Relaxed structures from a DFT study of interstitial H in amorphous In-Ga-Zn oxide (In:Ga:Zn = 3:2:1)

They can include metastable forms and reference structures, such as a clean host or a free molecule. Learned potentials proposed many of the starting structures, and made any amorphous part.

A periodic cell (Ga24HIn36O102Zn12, charge +1), relaxed in HSE06:
175
Lattice="13.0751 0 0 0 13.0751 0 0 0 13.0751" pbc="T T T"
O 6.459 3.012 0.092
O 11.691 0.421 0.411
In 7.81 7.404 0.406
In 8.119 1.885 0.641
Zn 12.623 7.415 0.671
O 1.123 1.24 0.828
In 12.25 2.36 0.781
O 4.186 6.094 0.831
Zn 2.225 2.956 0.909
In 9.364 4.683 0.885
O 1.029 11.643 0.899
O 6.025 8.613 0.957
O 10.738 11.139 1.092
In 7.083 12.107 1.066
O 0.418 3.909 1.177
In 5.57 4.478 1.288
O 7.417 5.5 1.311
O 3.201 9.091 1.327
O 3.521 13.024 1.517
Ga 4.514 7.749 1.606
In 12.613 10.294 1.558
Ga 9.623 9.637 1.684
O 9.055 0.433 1.847
O 11.174 8.397 1.751
O 6.573 0.837 2.018
O 3.942 3.169 2.043
Ga 1.721 12.968 2.128
Zn 4.698 1.281 2.237
O 0.583 6.861 2.253
O 8.004 10.771 2.259
O 10.902 5.062 2.353
O 8.56 8.083 2.378
In 10.922 12.893 2.413
O 8.621 3.173 2.465
Ga 3.402 10.343 2.737
In 0.018 4.97 2.84
O 11.727 2.069 2.93
In 6.791 9.133 3.003
O 5.2 10.67 2.979
In 10.262 6.982 3.114
O 12.846 12.604 3.125
O 5.365 7.585 3.285
O 2.334 11.659 3.45
O 1.684 1.281 3.494
Zn 10.341 3.464 3.454
O 5.613 4.708 3.465
O 0.046 9.741 3.539
In 8.16 1.081 3.618
Zn 7.598 4.505 3.555
O 10.162 10.166 3.579
O 1.867 4.402 3.654
Ga 3.688 4.175 3.812
In 1.236 7.954 3.778
O 2.962 9.046 4.009
Ga 12.982 1.288 4.105
O 8.958 5.723 4.198
Zn 8.679 11.277 4.157
O 4.701 0.599 4.27
O 9.917 12.957 4.338
Ga 11.494 9.454 4.534
Ga 5.401 6.314 4.622
Ga 2.979 1.161 4.736
In 5.55 11.719 4.696
O 7.423 2.607 4.846
O 11.444 7.659 4.754
In 0.698 11.474 4.785
O 12.392 4.969 4.914
O 7.295 9.934 4.901
O 7.329 12.7 4.969
O 3.755 5.699 5.061
O 3.701 2.841 5.162
O 10.188 2.936 5.321
Zn 1.387 4.201 5.457
O 12.735 0.101 5.646
O 0.244 2.54 5.564
In 5.58 2.011 5.686
O 1.33 7.413 5.715
Ga 3.054 9.499 5.775
O 6.64 6.2 5.938
O 11.949 10.579 5.93
Ga 11.781 3.537 5.963
In 8.782 6.354 6.129
O 4.284 10.943 6.116
O 2.349 0.3 6.203
In 10.832 12.453 6.162
Ga 8.554 2.827 6.341
O 1.542 10.342 6.334
In 12.58 6.593 6.365
Ga 8.079 9.719 6.577
O 4.037 8.28 6.674
O 9.211 11.239 6.855
Zn 0.738 1.118 6.978
In 2.954 6.458 6.991
O 8.918 8.214 7.014
O 5.616 0.328 7.131
O 8.554 4.466 7.123
O 1.228 5.105 7.126
O 8.824 1.245 7.24
O 10.661 6.249 7.24
In 7.562 12.578 7.222
O 6.288 2.992 7.334
Zn 6.248 4.992 7.484
In 3.624 12.462 7.536
O 6.802 10.575 7.609
In 0.005 9.943 7.717
O 11.807 3.709 7.763
In 5.054 9.595 7.916
O 4.403 5.324 8.021
O 12.789 7.85 8.087
O 11.063 12.965 8.207
In 10.065 4.545 8.564
In 10.551 7.843 8.73
O 0.604 1.732 8.76
In 0.596 3.902 8.753
O 3.615 10.824 8.835
O 0.81 11.664 8.818
O 3.655 0.879 8.941
In 5.559 1.742 8.856
O 11.323 9.908 8.866
Zn 9.964 11.271 8.922
Ga 9.708 1.053 8.99
O 2.596 7.305 8.993
O 7.199 5.731 9.22
O 5.584 8.102 9.228
O 8.456 12.659 9.277
O 9.605 2.804 9.592
O 2.488 3.627 9.592
Ga 4.056 4.553 9.623
In 12.641 0.1 9.752
O 8.75 8.465 9.782
H 7.003 5.061 9.888
O 10.144 5.989 9.941
Ga 7.205 7.449 9.888
Ga 2.112 10.895 9.917
In 0.75 7.267 9.993
O 5.367 3.383 10.119
Ga 4.04 7.52 10.095
In 2.431 1.742 10.349
O 0.195 5.266 10.264
O 1.059 9.4 10.353
O 6.22 0.752 10.572
O 10.736 0.712 10.654
O 11.722 7.871 10.747
Ga 7.384 12.481 10.827
O 4.199 5.872 10.948
O 7.125 10.653 10.941
In 12.102 9.855 11.029
O 10.02 10.777 10.97
O 1.067 0.501 11.171
Zn 10.655 2.638 11.219
Ga 8.641 9.589 11.257
Ga 10.865 6.415 11.542
O 3.972 8.757 11.468
O 6.895 7.856 11.639
O 12.386 11.794 11.559
Zn 5.477 2.27 11.716
O 2.649 11.194 11.66
O 12.425 3.046 11.846
O 3.714 1.513 12.014
O 1.773 7.141 12.038
Ga 0.323 4.606 12.082
In 5.708 9.597 12.132
In 10.376 12.393 12.264
O 2.161 4.279 12.442
Ga 3.037 5.877 12.411
In 2.132 9.216 12.448
O 8.245 12.961 12.461
In 3.768 12.634 12.6
O 12.169 5.858 12.713
O 9.475 6.323 12.744
Ga 0.379 12.896 12.739
O 5.515 11.544 12.931
O 9.83 2.901 13.015
O 0.08 9.172 12.99
O 8.812 9.26 13.045

A periodic cell (Ga24HIn36O102Zn12, charge -1), relaxed in r2SCAN:
175
Lattice="13.0751 0 0 0 13.0751 0 0 0 13.0751" pbc="T T T"
O 6.504 2.982 0.049
In 7.75 7.409 0.395
O 11.661 0.394 0.475
O 4.457 6.055 0.544
In 8.185 1.876 0.603
Zn 2.341 2.801 0.63
In 12.244 2.369 0.696
O 1.097 1.216 0.808
In 9.381 4.731 0.799
Zn 12.629 7.341 0.881
O 5.954 8.559 0.934
O 0.53 3.924 1.015
O 10.732 11.051 0.981
O 0.977 11.619 0.953
In 7.034 12.119 1.062
O 3.254 9.209 1.215
In 5.628 4.447 1.263
O 7.465 5.489 1.305
O 3.48 13.059 1.521
Ga 4.404 7.66 1.624
In 12.62 10.167 1.569
Ga 9.578 9.628 1.672
O 9.056 0.379 1.812
O 11.135 8.415 1.81
O 6.545 0.858 2.015
O 3.931 3.176 2.025
Ga 1.669 13.014 2.156
Zn 4.672 1.275 2.273
O 10.82 5.111 2.319
H 3.097 6.782 2.264
O 7.966 10.789 2.265
O 8.539 8.107 2.414
In 10.842 12.618 2.44
O 8.588 3.118 2.492
O 0.301 6.783 2.576
Ga 3.316 10.347 2.725
In 12.956 4.751 2.788
O 12.001 2.596 2.954
In 6.723 9.164 2.97
O 5.136 10.709 2.964
O 12.79 12.844 3.123
In 10.246 6.989 3.182
O 5.421 7.564 3.273
O 1.674 1.395 3.499
Zn 10.279 3.549 3.467
O 5.613 4.684 3.477
O 10.188 10.369 3.528
O 2.309 11.729 3.476
In 8.117 1.093 3.578
Zn 7.597 4.453 3.64
O 13.03 9.92 3.567
Ga 3.674 4.157 3.743
O 1.834 4.618 3.7
In 2.025 7.039 3.72
O 2.873 9.009 3.92
Ga 12.947 1.439 4.115
Zn 8.598 11.3 4.174
O 4.662 0.66 4.292
O 8.973 5.666 4.271
O 9.86 13.028 4.326
Ga 11.485 9.532 4.522
Ga 5.438 6.322 4.615
In 5.443 11.72 4.729
Ga 2.939 1.215 4.76
In 0.62 11.553 4.766
O 7.4 2.599 4.875
O 3.69 5.827 4.915
O 11.214 7.774 4.918
O 7.247 9.945 4.893
O 12.295 5.041 4.987
O 7.261 12.697 4.957
O 3.643 2.926 5.174
O 10.27 2.823 5.262
Zn 1.343 4.231 5.501
O 0.226 2.633 5.646
O 12.658 0.205 5.661
In 5.543 2.054 5.746
O 1.463 7.497 5.69
Ga 2.784 9.293 5.71
O 6.618 6.176 5.961
O 11.871 10.681 5.959
Ga 11.716 3.62 6.062
O 4.174 10.884 6.109
O 2.273 0.373 6.217
In 8.74 6.359 6.222
In 10.729 12.588 6.2
Ga 8.675 2.712 6.271
In 12.582 6.717 6.291
O 1.532 10.459 6.352
O 4.01 8.229 6.56
Ga 8.037 9.764 6.562
O 8.968 8.304 6.936
O 9.166 11.267 6.896
Zn 0.662 1.169 7.017
O 8.567 4.351 6.973
In 2.957 6.432 7.024
O 5.505 0.288 7.131
O 8.919 1.109 7.129
O 1.138 5.181 7.148
In 7.478 12.583 7.224
O 6.204 2.946 7.456
O 10.583 6.272 7.472
In 3.425 12.349 7.528
Zn 6.393 4.959 7.62
O 6.75 10.574 7.614
In 13.054 10.088 7.699
In 4.983 9.567 7.797
O 11.587 3.725 7.858
O 4.457 5.283 7.942
O 12.79 7.969 7.987
O 11.028 12.949 8.282
In 10.542 8.071 8.552
In 9.668 4.649 8.733
O 0.499 1.758 8.801
In 0.399 3.939 8.784
O 0.849 11.738 8.823
In 5.408 1.616 8.893
O 7.705 5.878 8.855
O 2.605 7.373 8.939
O 11.338 10.024 8.903
O 3.559 10.723 8.851
O 3.507 0.72 9.025
Ga 9.664 1.046 9.043
Zn 9.89 11.305 8.958
O 5.623 8.051 9.099
O 8.358 12.691 9.298
O 2.409 3.613 9.379
Ga 3.997 4.507 9.522
O 9.308 2.732 9.559
Ga 7.27 7.386 9.743
In 12.595 0.121 9.807
O 8.827 8.45 9.754
In 0.762 7.294 9.947
Ga 2.08 10.89 9.949
Ga 4.09 7.537 10.01
O 5.126 3.234 10.15
O 0.278 5.328 10.306
In 2.337 1.815 10.354
O 0.983 9.397 10.369
O 10.405 4.929 10.605
O 11.581 7.76 10.569
O 6.006 0.641 10.668
O 10.717 0.806 10.704
O 4.235 5.862 10.779
Ga 7.288 12.461 10.848
O 7.073 10.632 10.91
O 9.949 10.761 10.983
Zn 10.625 2.953 11.094
In 12.007 9.778 11.079
O 1.069 0.46 11.207
Ga 8.565 9.53 11.248
O 3.963 8.772 11.367
O 6.971 7.893 11.524
Ga 10.932 6.336 11.582
O 12.348 11.758 11.559
O 2.603 11.177 11.691
Zn 5.397 2.247 11.774
O 12.504 3.036 11.753
O 1.853 7.1 12.026
O 3.569 1.612 12.144
Ga 0.387 4.608 12.129
In 5.668 9.581 12.134
In 10.342 12.428 12.249
O 2.279 4.223 12.274
Ga 3.151 5.832 12.292
In 2.129 9.172 12.448
O 8.197 12.98 12.442
In 3.715 12.658 12.59
O 12.261 5.902 12.773
O 9.537 6.484 12.801
Ga 0.334 12.844 12.766
O 5.474 11.561 12.907
O 9.931 2.913 13.047
O 0.028 9.054 12.962
O 8.695 9.31 13.068

A periodic cell (Ga24HIn36O102Zn12, charge -1), relaxed in HSE06:
175
Lattice="13.0751 0 0 0 13.0751 0 0 0 13.0751" pbc="T T T"
O 6.469 2.956 0.093
In 7.76 7.412 0.385
O 11.658 0.404 0.456
In 8.171 1.89 0.631
O 4.433 6.048 0.57
In 12.249 2.364 0.716
Zn 2.291 2.866 0.726
O 1.1 1.232 0.811
In 9.38 4.746 0.806
Zn 12.624 7.351 0.898
O 5.953 8.55 0.926
O 0.97 11.641 0.938
O 10.731 11.063 0.987
In 7.049 12.12 1.034
O 0.491 3.933 1.054
O 3.24 9.191 1.219
In 5.628 4.46 1.267
O 7.461 5.489 1.256
In 12.614 10.191 1.535
O 3.48 13.066 1.518
Ga 4.406 7.657 1.632
Ga 9.581 9.625 1.669
O 9.066 0.411 1.827
O 11.123 8.41 1.818
O 6.554 0.827 2.022
O 3.926 3.19 2.041
Ga 1.673 13.012 2.145
O 7.953 10.794 2.246
Zn 4.681 1.283 2.261
O 10.801 5.113 2.341
H 3.097 6.784 2.306
O 8.527 8.11 2.399
In 10.837 12.63 2.428
O 8.579 3.117 2.512
O 0.323 6.779 2.575
Ga 3.305 10.323 2.72
In 12.947 4.773 2.816
O 11.995 2.57 2.955
In 6.724 9.165 2.954
O 5.119 10.683 2.973
O 12.773 12.838 3.109
In 10.21 6.99 3.184
O 5.423 7.576 3.274
O 1.676 1.36 3.512
Zn 10.289 3.513 3.458
O 5.624 4.694 3.466
O 13.011 9.919 3.52
O 10.177 10.35 3.514
O 2.294 11.705 3.451
In 8.119 1.078 3.588
Zn 7.601 4.44 3.667
O 1.824 4.597 3.716
In 2.017 7.059 3.747
Ga 3.666 4.173 3.757
O 2.87 9.019 3.957
Ga 12.95 1.418 4.112
Zn 8.601 11.287 4.162
O 4.671 0.657 4.295
O 8.931 5.707 4.286
O 9.87 13.011 4.328
Ga 11.483 9.505 4.481
Ga 5.439 6.319 4.602
In 0.607 11.519 4.725
In 5.46 11.738 4.684
Ga 2.953 1.22 4.762
O 7.402 2.576 4.882
O 3.698 5.832 4.911
O 11.206 7.76 4.896
O 7.252 9.935 4.872
O 7.266 12.687 4.948
O 12.285 5.013 5.004
O 3.677 2.918 5.156
O 10.26 2.815 5.268
Zn 1.302 4.242 5.511
O 12.691 0.16 5.644
O 0.209 2.606 5.641
In 5.549 2.059 5.745
O 1.402 7.372 5.687
Ga 2.915 9.458 5.71
O 11.871 10.643 5.93
O 6.598 6.182 5.964
Ga 11.709 3.59 6.076
O 4.206 10.93 6.095
O 2.337 0.404 6.25
In 8.712 6.358 6.244
In 10.764 12.532 6.174
Ga 8.671 2.717 6.276
In 12.544 6.697 6.295
O 1.513 10.449 6.312
Ga 8.031 9.758 6.54
O 3.971 8.283 6.612
O 8.942 8.298 6.946
O 9.161 11.261 6.858
Zn 0.684 1.147 7.001
O 8.592 4.354 6.974
In 2.911 6.466 7.025
O 5.55 0.315 7.141
O 8.871 1.131 7.157
O 1.146 5.135 7.184
In 7.498 12.574 7.214
O 6.173 2.988 7.435
O 10.569 6.286 7.478
In 3.522 12.409 7.536
Zn 6.337 4.999 7.628
O 6.741 10.571 7.588
In 13.056 10.062 7.669
O 11.599 3.736 7.865
In 4.996 9.565 7.856
O 4.401 5.314 7.961
O 12.783 7.962 7.981
O 11.03 12.956 8.238
In 10.535 8.072 8.556
In 9.676 4.644 8.73
O 0.507 1.742 8.784
In 0.413 3.919 8.793
O 7.69 5.883 8.846
O 3.558 10.759 8.824
O 0.814 11.699 8.831
In 5.46 1.667 8.894
O 11.34 10.014 8.878
O 3.573 0.754 9.026
Ga 9.67 1.044 9.024
O 2.591 7.373 8.957
Zn 9.915 11.311 8.95
O 5.615 8.044 9.128
O 8.391 12.662 9.285
O 2.399 3.595 9.452
Ga 3.975 4.508 9.534
O 9.336 2.728 9.556
In 12.597 0.117 9.786
Ga 7.273 7.381 9.753
O 8.83 8.44 9.767
In 0.753 7.282 9.948
Ga 2.075 10.877 9.932
Ga 4.073 7.526 10.03
O 5.151 3.27 10.148
O 0.277 5.317 10.306
In 2.368 1.775 10.358
O 0.991 9.382 10.371
O 6.108 0.689 10.627
O 10.385 4.954 10.597
O 11.582 7.77 10.567
O 10.726 0.777 10.672
O 4.211 5.856 10.8
Ga 7.329 12.464 10.838
O 7.089 10.637 10.924
O 9.974 10.748 10.985
Zn 10.599 2.969 11.108
In 12.029 9.783 11.054
O 1.042 0.483 11.196
Ga 8.581 9.536 11.249
O 3.974 8.794 11.36
O 6.974 7.889 11.528
Ga 10.932 6.345 11.581
O 12.354 11.753 11.556
O 2.596 11.177 11.675
Zn 5.412 2.244 11.756
O 12.461 3.055 11.798
O 1.868 7.114 12.012
O 3.611 1.543 12.093
Ga 0.367 4.612 12.133
In 5.684 9.572 12.133
In 10.361 12.426 12.228
O 2.247 4.237 12.333
Ga 3.135 5.831 12.312
In 2.134 9.171 12.436
O 8.219 12.969 12.448
In 3.714 12.627 12.606
O 12.269 5.926 12.763
O 9.547 6.485 12.808
Ga 0.329 12.862 12.755
O 5.479 11.549 12.906
O 0.039 9.064 12.964
O 9.878 2.931 13.05
O 8.704 9.305 13.064

A periodic cell (Ga24HIn36O102Zn12, charge -1), relaxed in r2SCAN:
175
Lattice="13.0751 0 0 0 13.0751 0 0 0 13.0751" pbc="T T T"
O 8.682 9.321 0.015
O 6.5 2.99 0.07
O 11.703 0.382 0.41
In 7.753 7.395 0.438
In 8.161 1.856 0.598
In 12.221 2.357 0.688
O 4.343 6.048 0.692
Zn 12.565 7.396 0.741
O 1.125 1.192 0.812
Zn 2.282 2.859 0.794
In 9.381 4.694 0.833
O 1.007 11.588 0.932
O 5.913 8.519 0.988
O 0.466 3.867 1.139
O 10.732 11.111 1.068
In 7.046 12.074 1.089
In 5.598 4.442 1.296
O 7.456 5.465 1.321
O 3.224 9.265 1.258
O 3.512 12.935 1.541
In 12.596 10.218 1.599
Ga 9.593 9.641 1.698
O 9.048 0.39 1.815
Ga 4.337 7.662 1.762
O 11.126 8.414 1.767
O 6.545 0.825 2.012
O 3.932 3.135 2.051
Ga 1.669 12.983 2.151
Zn 4.667 1.243 2.263
O 8.016 10.771 2.296
O 10.871 5.022 2.355
O 0.262 6.864 2.43
O 8.544 8.083 2.408
In 10.927 12.86 2.4
O 8.597 3.115 2.479
H 2.994 6.983 2.534
Ga 3.425 10.52 2.651
In 13.042 4.879 2.834
O 11.761 2.085 2.887
O 5.251 10.783 2.91
In 6.753 9.136 2.993
In 10.255 6.958 3.147
O 12.86 12.623 3.133
Zn 10.341 3.41 3.417
O 5.429 7.57 3.359
O 1.664 1.353 3.495
O 5.623 4.677 3.489
O 2.351 11.77 3.511
In 8.13 1.079 3.585
Zn 7.617 4.464 3.609
In 1.616 7.755 3.639
O 0.11 9.662 3.562
O 10.217 10.198 3.592
O 1.84 4.465 3.698
Ga 3.671 4.179 3.815
O 3.048 9.223 3.975
Ga 12.962 1.321 4.129
O 8.952 5.703 4.247
Zn 8.7 11.277 4.166
O 4.696 0.633 4.287
O 9.909 12.962 4.313
Ga 11.547 9.416 4.535
Ga 2.959 1.171 4.741
Ga 5.444 6.295 4.674
In 5.549 11.739 4.706
In 0.678 11.445 4.77
O 7.411 2.59 4.867
O 11.281 7.657 4.891
O 7.266 9.969 4.901
O 12.313 4.973 4.959
O 7.338 12.708 4.985
O 3.77 5.697 5.067
O 10.267 2.785 5.246
O 3.659 2.865 5.186
Zn 1.348 4.215 5.494
O 0.214 2.572 5.612
O 12.718 0.119 5.659
In 5.555 2.067 5.749
O 1.391 7.432 5.652
Ga 3.077 9.529 5.757
O 11.966 10.593 5.931
Ga 11.721 3.555 6.047
O 6.65 6.206 6.01
O 2.33 0.354 6.232
In 8.771 6.353 6.209
O 4.316 10.957 6.153
In 10.792 12.511 6.18
Ga 8.675 2.709 6.269
In 12.591 6.627 6.337
O 1.615 10.433 6.37
O 4.063 8.278 6.627
Ga 8.077 9.752 6.554
O 9.019 8.299 6.931
O 9.215 11.247 6.888
Zn 0.707 1.136 7.003
O 8.618 4.354 6.954
In 2.961 6.457 6.968
O 5.568 0.316 7.158
O 8.919 1.122 7.154
O 1.146 5.146 7.152
In 7.527 12.574 7.236
O 6.227 2.991 7.446
O 10.608 6.259 7.485
Zn 6.37 5 7.64
O 6.821 10.558 7.65
In 3.529 12.415 7.565
In 0.056 10.022 7.711
O 11.606 3.709 7.841
In 5.071 9.557 7.925
O 4.455 5.347 8.02
O 12.813 7.927 8.016
O 11.055 12.936 8.256
In 10.559 8.055 8.568
In 9.677 4.625 8.73
O 0.533 1.741 8.78
In 0.42 3.911 8.778
O 0.872 11.718 8.813
In 5.489 1.669 8.909
O 7.719 5.836 8.892
O 2.614 7.354 8.938
O 11.372 10.007 8.884
O 3.61 10.757 8.859
O 3.58 0.776 9.046
Ga 9.686 1.032 9.031
Zn 9.929 11.293 8.957
O 5.647 8.008 9.177
O 8.399 12.655 9.306
O 2.409 3.626 9.46
O 9.318 2.712 9.564
Ga 3.998 4.524 9.569
In 12.618 0.109 9.787
Ga 7.295 7.329 9.802
O 8.847 8.399 9.796
In 0.776 7.279 9.949
Ga 2.107 10.885 9.939
Ga 4.079 7.499 10.04
O 5.156 3.263 10.179
O 0.275 5.313 10.295
O 1.006 9.39 10.349
In 2.381 1.81 10.388
O 10.396 4.909 10.608
O 11.59 7.744 10.593
O 6.078 0.657 10.666
O 10.737 0.784 10.687
O 4.198 5.852 10.872
O 7.077 10.594 10.905
Ga 7.313 12.428 10.853
O 9.974 10.728 10.986
Zn 10.618 2.93 11.098
In 12.033 9.772 11.061
O 1.088 0.457 11.187
Ga 8.579 9.515 11.265
O 3.957 8.772 11.373
O 12.37 11.749 11.54
Ga 10.908 6.314 11.585
O 6.976 7.846 11.573
O 2.609 11.185 11.682
Zn 5.415 2.242 11.787
O 12.507 3.023 11.76
Ga 0.369 4.599 12.095
O 1.818 7.123 12.061
O 3.613 1.575 12.151
In 5.681 9.53 12.168
In 10.359 12.401 12.241
O 2.222 4.239 12.384
Ga 3.103 5.849 12.378
In 2.13 9.2 12.464
O 8.216 12.935 12.454
In 3.757 12.636 12.585
Ga 0.376 12.827 12.741
O 12.241 5.855 12.771
O 9.548 6.459 12.846
O 5.504 11.524 12.904
O 9.929 2.884 13.047
O 0.015 9.117 12.957

A periodic cell (Ga24HIn36O102Zn12, charge -1), relaxed in HSE06:
175
Lattice="13.0751 0 0 0 13.0751 0 0 0 13.0751" pbc="T T T"
O 8.745 9.313 0.012
O 6.466 2.953 0.097
O 11.686 0.402 0.395
In 7.788 7.412 0.405
In 8.167 1.896 0.625
O 4.438 6.048 0.589
In 12.228 2.364 0.712
O 1.106 1.221 0.813
Zn 2.204 2.925 0.918
In 9.389 4.728 0.853
Zn 12.641 7.397 0.878
O 5.969 8.548 0.936
O 1.016 11.622 0.906
In 7.083 12.114 1.042
O 10.74 11.121 1.125
O 3.255 9.181 1.238
O 0.422 3.849 1.291
In 5.632 4.456 1.28
O 7.462 5.48 1.258
O 3.493 13.063 1.526
Ga 4.436 7.657 1.65
In 12.617 10.24 1.577
Ga 9.605 9.63 1.722
O 9.052 0.427 1.821
O 11.125 8.377 1.813
O 6.555 0.82 2.024
O 3.924 3.196 2.078
Ga 1.684 12.983 2.143
Zn 4.688 1.281 2.264
O 7.977 10.795 2.268
O 10.822 5.063 2.409
H 3.157 6.773 2.351
O 8.511 8.082 2.383
In 10.932 12.892 2.393
O 8.581 3.134 2.491
O 0.418 6.889 2.546
Ga 3.344 10.32 2.728
O 11.718 2.064 2.891
In 12.962 4.955 2.879
In 6.752 9.163 2.968
O 5.154 10.688 2.963
O 12.877 12.698 3.102
In 10.187 7.001 3.202
O 5.455 7.575 3.294
Zn 10.327 3.385 3.414
O 1.683 1.364 3.498
O 5.639 4.696 3.485
O 13.021 9.852 3.542
O 2.334 11.689 3.459
In 8.117 1.052 3.591
O 10.072 10.08 3.64
Zn 7.627 4.441 3.666
O 1.861 4.649 3.742
Ga 3.696 4.193 3.794
In 2.083 7.088 3.786
O 2.928 9.032 3.992
Ga 12.963 1.318 4.107
Zn 8.655 11.272 4.158
O 4.689 0.649 4.299
O 8.894 5.753 4.292
O 9.903 12.933 4.305
Ga 11.507 9.426 4.523
Ga 5.482 6.326 4.627
Ga 2.964 1.205 4.748
In 0.646 11.443 4.728
In 5.508 11.717 4.686
O 7.417 2.57 4.869
O 11.273 7.665 4.915
O 7.214 9.958 4.895
O 12.325 4.977 4.998
O 3.746 5.837 4.96
O 7.298 12.691 4.961
O 3.674 2.908 5.168
O 10.255 2.81 5.263
Zn 1.331 4.187 5.511
O 12.714 0.103 5.635
O 0.198 2.564 5.588
In 5.562 2.048 5.738
O 1.429 7.349 5.717
Ga 2.984 9.475 5.743
O 6.614 6.201 6.012
O 11.906 10.586 5.953
Ga 11.716 3.554 6.063
O 4.251 10.934 6.11
O 2.352 0.385 6.234
In 10.795 12.47 6.163
Ga 8.666 2.717 6.282
In 8.731 6.359 6.262
In 12.582 6.655 6.331
O 1.554 10.428 6.339
Ga 8.046 9.752 6.534
O 4.009 8.283 6.651
O 8.973 8.302 6.947
O 9.182 11.249 6.862
Zn 0.696 1.114 6.983
O 8.623 4.356 6.979
In 2.943 6.456 7.04
O 5.582 0.313 7.138
O 8.874 1.137 7.17
O 1.177 5.093 7.182
In 7.525 12.566 7.221
O 6.211 2.99 7.414
O 10.593 6.278 7.503
In 3.555 12.411 7.527
Zn 6.35 4.998 7.65
O 6.778 10.56 7.619
In 0.016 10.037 7.691
O 11.627 3.729 7.849
In 5.036 9.558 7.9
O 4.412 5.294 7.994
O 12.812 7.94 8.008
O 11.051 12.945 8.223
In 10.555 8.063 8.574
In 9.701 4.639 8.74
O 0.531 1.728 8.759
In 0.438 3.895 8.787
O 3.59 10.769 8.835
O 0.84 11.694 8.828
In 5.502 1.676 8.88
O 7.712 5.868 8.87
O 11.364 10.001 8.892
O 3.601 0.789 8.977
Ga 9.692 1.037 9.016
O 2.614 7.358 8.973
Zn 9.938 11.297 8.953
O 5.631 8.024 9.168
O 8.428 12.643 9.286
O 9.363 2.723 9.558
O 2.393 3.604 9.554
Ga 3.984 4.497 9.567
In 12.61 0.104 9.773
Ga 7.299 7.368 9.775
O 8.854 8.428 9.783
Ga 2.099 10.876 9.934
In 0.77 7.291 9.95
O 5.19 3.272 10.143
Ga 4.083 7.507 10.063
O 0.282 5.322 10.281
In 2.403 1.739 10.356
O 1.01 9.386 10.371
O 6.163 0.693 10.599
O 10.418 4.945 10.61
O 11.602 7.758 10.598
O 10.748 0.771 10.665
O 4.188 5.837 10.845
Ga 7.358 12.449 10.833
O 7.109 10.624 10.929
O 9.994 10.733 10.999
Zn 10.609 2.96 11.118
In 12.047 9.774 11.073
O 1.053 0.474 11.176
Ga 8.6 9.521 11.271
O 3.987 8.781 11.388
O 7.011 7.889 11.549
Ga 10.946 6.333 11.611
O 12.369 11.745 11.553
Zn 5.442 2.226 11.743
O 2.623 11.171 11.673
O 12.484 3.073 11.82
O 3.668 1.489 12.041
O 1.857 7.131 12.023
Ga 0.365 4.639 12.07
In 5.703 9.564 12.146
In 10.374 12.407 12.228
Ga 3.114 5.843 12.36
O 8.242 12.959 12.445
O 2.174 4.282 12.486
In 2.14 9.188 12.459
In 3.742 12.608 12.624
Ga 0.364 12.857 12.739
O 12.294 5.907 12.799
O 9.572 6.458 12.842
O 5.511 11.54 12.915
O 0.039 9.107 12.983
O 9.9 2.924 13.061
